Relaxed structures from a DFT study of interstitial O in amorphous In-Zn oxide (In:Zn = 1:2)

They can include metastable forms and reference structures, such as a clean host or a free molecule. Learned potentials proposed many of the starting structures, and made any amorphous part.

A periodic cell (In24O85Zn48, charge -1, net moment 1 μB), relaxed in HSE06:
157
Lattice="12.459 0 0 0 12.459 0 0 0 12.459" pbc="T T T"
O 5.911 1.379 0.043
In 12.366 6.866 0.053
Zn 1.862 10.811 0.219
Zn 1.544 4.064 0.304
O 7.984 11.699 0.269
Zn 11.979 1.87 0.354
Zn 8.276 2.268 0.443
In 5.258 3.444 0.383
O 10.227 2.861 0.698
O 7.34 4.065 0.694
Zn 4.856 9.316 0.709
Zn 2.82 1.504 0.757
Zn 8.018 9.695 0.839
In 9.637 4.878 0.985
O 4.732 5.706 1.027
Zn 11.511 9.518 0.951
O 11.681 5.262 1.132
O 5.266 11.19 1.127
In 9.853 12.245 1.128
In 6.665 6.532 1.17
O 8.788 6.797 1.167
O 1.232 2.402 1.42
Zn 6.69 0.113 1.524
O 3.044 9.727 1.456
O 6.522 8.648 1.632
O 9.79 10.178 1.593
O 0.456 10.744 1.554
O 12.455 8.009 1.886
O 11.466 0.784 2.031
O 8.565 1.244 2.082
Zn 1.577 8.967 2.398
O 5.143 3.447 2.489
O 3.52 0.965 2.56
Zn 3.866 4.989 2.662
In 3.804 11.377 2.662
In 10.433 2.543 2.835
Zn 7.157 3.954 2.856
O 1.886 4.896 2.852
Zn 12.32 5.182 2.926
O 9.218 4.352 2.958
O 6.946 5.937 3.174
In 0.206 11.94 3.191
In 1.605 2.78 3.406
O 6.342 0.203 3.471
Zn 6.327 9.061 3.521
Zn 9.247 10.066 3.453
Zn 8.833 6.373 3.618
Zn 11.544 8.177 3.686
O 12.086 3.425 3.793
In 5.031 1.917 3.919
O 9.814 11.876 3.87
O 9.611 8.164 4.056
O 4.801 10.28 4.076
O 2.135 11.284 4.053
O 2.066 8.247 4.172
O 12.024 10.094 4.238
In 8.266 0.819 4.282
O 7.096 2.718 4.384
Zn 1.905 6.248 4.414
O 12.209 6.476 4.402
O 0.768 1.053 4.507
O 3.906 5.646 4.489
O 7.606 10.063 4.562
Zn 5.763 6.085 4.703
Zn 3.828 8.698 4.749
O 9.873 2.139 4.848
O 3.138 2.732 4.811
O 5.628 7.973 4.987
Zn 2.604 0.446 5.185
Zn 1.291 9.876 5.17
Zn 8.587 3.675 5.312
Zn 10.857 11.242 5.346
O 9.199 5.607 5.412
In 6.077 11.481 5.353
O 4.674 0.68 5.635
Zn 8.685 8.862 5.729
In 11.81 2.041 5.761
Zn 3.499 4.373 5.91
In 11.167 5.875 6.105
O 7.751 0.089 6.226
O 6.458 5.247 6.255
O 1.861 5.632 6.39
O 10.03 9.991 6.64
O 11.451 0.046 6.695
O 11.666 3.945 6.659
O 3.455 8.677 6.722
O 7.725 7.95 7.116
In 5.57 8.341 7.07
O 1.024 9.724 7.064
O 5.403 10.557 7.149
O 2.617 12.284 7.087
O 8.372 3.384 7.248
Zn 1.096 4.096 7.324
In 8.164 5.867 7.308
In 1.723 7.587 7.269
O 0.888 2.113 7.371
O 11.997 7.405 7.386
Zn 7.741 1.585 7.538
Zn 3.254 10.485 7.476
Zn 0.745 0.067 7.582
In 4.126 1.36 7.584
O 4.161 3.463 7.569
Zn 11.644 9.366 7.58
O 4.904 6.395 7.717
Zn 5.712 4.476 7.829
In 9.655 11.626 7.913
Zn 10.141 3.564 8.003
O 10.057 5.547 8.015
Zn 6.285 11.57 8.548
O 6.059 1.079 8.573
O 9.202 0.937 8.676
Zn 7.965 8.822 8.897
O 7.019 5.311 9.036
O 8.03 10.768 9.004
Zn 11.082 6.759 9.082
O 1.7 4.169 9.22
O 5.976 8.567 9.188
O 11.062 10.532 9.2
O 1.904 7.623 9.293
O 3.253 1.592 9.486
In 0.638 2.342 9.532
O 11.028 2.9 9.544
O 3.128 10.528 9.471
O 0.726 0.258 9.572
O 9.513 7.835 9.561
In 5.535 6.69 9.922
In 3.626 3.581 10.023
Zn 1.682 9.308 9.994
Zn 2.601 12.328 10.098
Zn 1.663 5.917 10.155
Zn 4.718 9.669 10.237
Zn 9.877 1.494 10.368
O 3.834 5.652 10.399
Zn 6.382 1.634 10.454
O 12.122 6.046 10.517
Zn 10.276 9.417 10.509
O 5.723 11.355 10.525
Zn 12.005 11.61 10.626
O 5.664 3.484 10.681
In 7.618 4.397 10.823
Zn 11.305 4.302 10.896
Zn 7.619 11.037 10.939
O 8.187 2.329 10.96
O 9.531 5.151 11.313
O 0.684 10.167 11.302
O 8.397 9.293 11.442
O 0.319 3.081 11.497
O 6.954 6.424 11.498
In 8.985 7.25 11.548
O 4.449 8.279 11.606
O 10.847 0.333 11.7
O 10.942 8.297 11.971
Zn 4.828 12.243 12.008
O 2.872 12.369 12.072
O 3.292 3.176 12.182
Zn 3.603 6.588 12.172
O 1.775 5.99 12.269

A periodic cell (In24O85Zn48, charge -2), relaxed in r2SCAN:
157
Lattice="12.459 0 0 0 12.459 0 0 0 12.459" pbc="T T T"
O 5.936 1.385 0.055
In 12.33 6.881 0.072
Zn 1.867 10.798 0.197
O 7.998 11.704 0.236
Zn 11.977 1.868 0.342
Zn 1.529 4.066 0.319
Zn 8.254 2.279 0.439
In 5.255 3.459 0.386
Zn 2.821 1.503 0.727
O 10.221 2.853 0.676
O 7.331 4.089 0.715
Zn 4.867 9.317 0.697
Zn 8.012 9.695 0.828
In 9.618 4.875 0.943
Zn 11.505 9.539 0.933
O 4.716 5.735 1.048
O 11.677 5.243 1.134
O 8.806 6.817 1.127
O 5.267 11.187 1.103
In 9.864 12.246 1.137
In 6.681 6.524 1.16
O 1.222 2.386 1.396
O 3.043 9.709 1.435
Zn 6.713 0.092 1.51
O 6.525 8.652 1.632
O 9.778 10.166 1.598
O 0.463 10.742 1.552
O 12.432 8.025 1.892
O 11.475 0.795 2.045
O 8.564 1.247 2.075
Zn 1.554 8.993 2.401
O 3.546 0.964 2.504
O 5.13 3.47 2.502
Zn 3.855 5.008 2.668
In 3.8 11.367 2.658
In 10.411 2.564 2.84
Zn 7.161 3.971 2.857
O 9.213 4.385 2.936
O 1.886 4.883 2.866
Zn 12.298 5.188 2.93
O 6.963 5.967 3.176
In 0.199 11.92 3.223
O 6.38 0.146 3.449
In 1.566 2.753 3.39
Zn 6.348 9.003 3.535
Zn 9.235 10.041 3.459
Zn 8.865 6.341 3.648
Zn 11.561 8.18 3.705
O 12.071 3.439 3.79
In 5.06 1.88 3.878
O 9.843 11.841 3.868
O 9.625 8.146 4.049
O 4.832 10.253 4.048
O 2.161 11.29 4.085
O 2.055 8.264 4.155
In 8.296 0.804 4.294
O 7.099 2.674 4.331
O 12.073 10.053 4.271
Zn 1.883 6.273 4.415
O 12.251 6.48 4.395
O 0.735 1.045 4.525
O 3.915 5.629 4.514
O 7.613 10.013 4.594
Zn 5.797 6.044 4.736
Zn 3.819 8.704 4.692
O 3.112 2.618 4.787
O 9.832 2.18 4.856
O 5.587 7.937 5.011
Zn 2.592 0.477 5.217
Zn 1.334 9.845 5.28
In 6.098 11.469 5.349
Zn 8.427 3.712 5.381
O 9.277 5.611 5.431
Zn 10.882 11.186 5.362
O 4.755 0.698 5.625
Zn 8.724 8.807 5.749
In 11.756 2.023 5.789
Zn 3.461 4.236 5.806
O 6.635 5.03 6.092
In 11.233 5.943 6.157
O 7.797 0.068 6.263
O 1.901 5.483 6.344
O 10.064 9.925 6.648
O 11.328 0.074 6.695
O 11.695 3.97 6.654
O 3.339 8.795 6.651
O 7.686 7.911 7.098
In 5.547 8.398 7.083
O 0.923 10.312 7.114
O 5.378 10.573 7.145
O 2.689 12.393 7.113
O 8.454 3.347 7.317
Zn 1.101 3.994 7.314
In 8.18 5.821 7.304
O 0.853 2.037 7.365
O 12.079 7.45 7.411
In 2.518 7.08 7.513
Zn 3.171 10.559 7.467
In 4.167 1.404 7.583
Zn 7.765 1.586 7.584
O 4.122 3.518 7.558
Zn 5.51 4.811 7.616
Zn 11.757 9.351 7.585
Zn 0.699 12.318 7.555
O 4.583 6.599 7.84
In 9.63 11.609 7.879
Zn 10.219 3.588 8.005
O 10.078 5.556 8.074
Zn 6.283 11.578 8.533
O 6.061 1.084 8.586
O 9.085 0.834 8.812
Zn 7.968 8.789 8.874
O 6.88 5.41 8.963
O 8.002 10.725 8.968
Zn 11.149 6.83 9.055
O 1.688 4.195 9.2
O 5.984 8.625 9.198
O 11.058 10.543 9.201
O 1.885 7.598 9.359
O 3.195 1.627 9.49
In 0.686 2.285 9.523
O 11.051 2.845 9.535
O 9.525 7.847 9.539
O 3.122 10.522 9.467
O 0.73 0.196 9.559
Zn 1.628 9.331 9.921
In 3.635 3.604 10.008
In 5.438 6.767 9.955
Zn 2.609 12.328 10.07
Zn 1.608 5.879 10.242
Zn 4.722 9.717 10.246
Zn 9.878 1.49 10.395
Zn 6.407 1.622 10.459
O 3.775 5.652 10.472
O 12.09 6.049 10.54
Zn 10.257 9.445 10.496
O 5.729 11.393 10.52
Zn 11.988 11.596 10.632
O 5.66 3.473 10.683
In 7.579 4.428 10.71
Zn 11.291 4.283 10.852
Zn 7.647 11.06 10.896
O 8.187 2.368 10.958
O 9.508 5.134 11.257
O 0.676 10.142 11.3
O 8.374 9.299 11.428
O 0.326 3.092 11.482
O 6.929 6.424 11.475
In 8.976 7.249 11.507
O 4.452 8.275 11.589
O 10.876 0.345 11.716
O 10.924 8.327 11.96
Zn 4.826 12.271 12.003
O 2.868 12.362 12.05
O 3.282 3.183 12.188
Zn 3.565 6.618 12.225
O 1.751 5.996 12.328

A periodic cell (In24O85Zn48, charge -2), relaxed in HSE06:
157
Lattice="12.459 0 0 0 12.459 0 0 0 12.459" pbc="T T T"
O 5.923 1.381 0.043
In 12.332 6.875 0.078
Zn 1.866 10.789 0.194
O 8.002 11.702 0.242
Zn 11.969 1.863 0.349
Zn 1.531 4.048 0.296
Zn 8.261 2.292 0.435
In 5.259 3.444 0.388
Zn 2.829 1.493 0.736
O 10.222 2.867 0.686
O 7.319 4.082 0.717
Zn 4.859 9.298 0.703
Zn 8.011 9.695 0.835
In 9.613 4.882 0.957
O 4.715 5.737 1.045
Zn 11.495 9.522 0.969
O 11.657 5.267 1.145
O 8.784 6.809 1.127
O 5.272 11.17 1.102
In 9.858 12.249 1.138
In 6.668 6.524 1.165
O 1.231 2.38 1.399
O 3.042 9.712 1.446
Zn 6.707 0.091 1.501
O 6.518 8.642 1.639
O 9.775 10.18 1.605
O 0.461 10.745 1.552
O 12.445 8.019 1.9
O 11.464 0.79 2.046
O 8.57 1.25 2.064
Zn 1.554 9.008 2.419
O 3.579 0.938 2.491
O 5.117 3.459 2.49
Zn 3.851 5.002 2.667
In 3.81 11.357 2.653
In 10.399 2.563 2.837
Zn 7.154 3.976 2.849
O 9.21 4.385 2.933
O 1.879 4.887 2.885
Zn 12.298 5.196 2.936
O 6.953 5.968 3.173
In 0.205 11.929 3.208
O 6.386 0.15 3.442
In 1.538 2.766 3.385
Zn 6.338 9.011 3.545
Zn 9.238 10.05 3.469
Zn 8.853 6.344 3.656
Zn 11.566 8.181 3.722
O 12.056 3.437 3.773
In 5.064 1.869 3.858
O 9.823 11.855 3.869
O 9.628 8.153 4.057
O 4.827 10.265 4.058
O 2.159 11.309 4.066
O 2.054 8.279 4.176
In 8.289 0.815 4.285
O 7.093 2.676 4.312
O 12.06 10.084 4.263
Zn 1.881 6.281 4.434
O 12.246 6.478 4.414
O 0.715 1.05 4.515
O 3.918 5.627 4.509
O 7.608 10.015 4.592
O 3.097 2.61 4.749
Zn 5.796 6.052 4.746
Zn 3.819 8.723 4.722
O 9.836 2.175 4.844
O 5.585 7.943 5.022
Zn 2.597 0.499 5.199
Zn 1.318 9.876 5.266
In 6.1 11.483 5.342
Zn 8.413 3.709 5.382
O 9.268 5.614 5.435
Zn 10.865 11.227 5.363
O 4.761 0.714 5.612
In 11.75 2.027 5.785
Zn 3.467 4.218 5.78
Zn 8.727 8.831 5.757
O 6.643 5.035 6.095
O 7.776 0.08 6.228
In 11.207 5.938 6.158
O 1.93 5.492 6.368
O 11.694 3.975 6.646
O 10.061 9.961 6.65
O 11.332 0.091 6.706
O 3.371 8.791 6.682
O 7.699 7.912 7.102
In 5.575 8.413 7.083
O 0.928 10.324 7.106
O 5.404 10.577 7.137
O 2.704 12.411 7.097
O 8.449 3.328 7.304
Zn 1.096 4.007 7.32
In 8.172 5.824 7.301
O 0.832 2.051 7.371
O 11.975 7.457 7.399
O 4.136 3.507 7.522
In 2.614 7.054 7.528
Zn 3.18 10.572 7.467
Zn 0.715 12.338 7.549
In 4.194 1.405 7.574
Zn 7.779 1.561 7.568
Zn 5.535 4.782 7.627
Zn 11.761 9.357 7.558
O 4.641 6.597 7.837
In 9.672 11.596 7.924
Zn 10.205 3.585 7.998
O 10.049 5.54 8.074
Zn 6.312 11.576 8.532
O 6.075 1.079 8.578
O 9.102 0.823 8.804
Zn 7.973 8.785 8.881
O 6.897 5.395 8.974
O 8.025 10.719 8.978
Zn 11.118 6.811 9.055
O 1.689 4.168 9.215
O 5.988 8.609 9.198
O 11.069 10.529 9.224
O 1.848 7.58 9.31
O 3.272 1.619 9.487
In 0.641 2.298 9.516
O 11.032 2.858 9.542
O 3.13 10.526 9.461
O 0.741 0.226 9.562
O 9.509 7.83 9.57
Zn 1.653 9.32 9.901
In 3.627 3.592 10.028
In 5.459 6.754 9.95
Zn 2.618 12.345 10.07
Zn 1.583 5.876 10.228
Zn 4.729 9.71 10.237
Zn 9.866 1.492 10.397
Zn 6.395 1.641 10.449
O 3.781 5.65 10.433
O 12.073 6.045 10.547
Zn 10.268 9.415 10.509
O 5.735 11.381 10.517
Zn 12.015 11.599 10.631
O 5.654 3.489 10.694
In 7.574 4.431 10.729
Zn 11.273 4.285 10.872
Zn 7.638 11.035 10.908
O 8.178 2.38 10.954
O 9.49 5.135 11.284
O 0.699 10.136 11.28
O 8.381 9.288 11.445
O 0.314 3.081 11.481
O 6.923 6.421 11.483
In 8.966 7.244 11.525
O 4.44 8.274 11.581
O 10.87 0.335 11.717
O 10.93 8.312 11.983
Zn 4.832 12.251 12.006
O 2.873 12.357 12.05
O 3.29 3.182 12.191
Zn 3.57 6.592 12.197
O 1.743 5.989 12.307
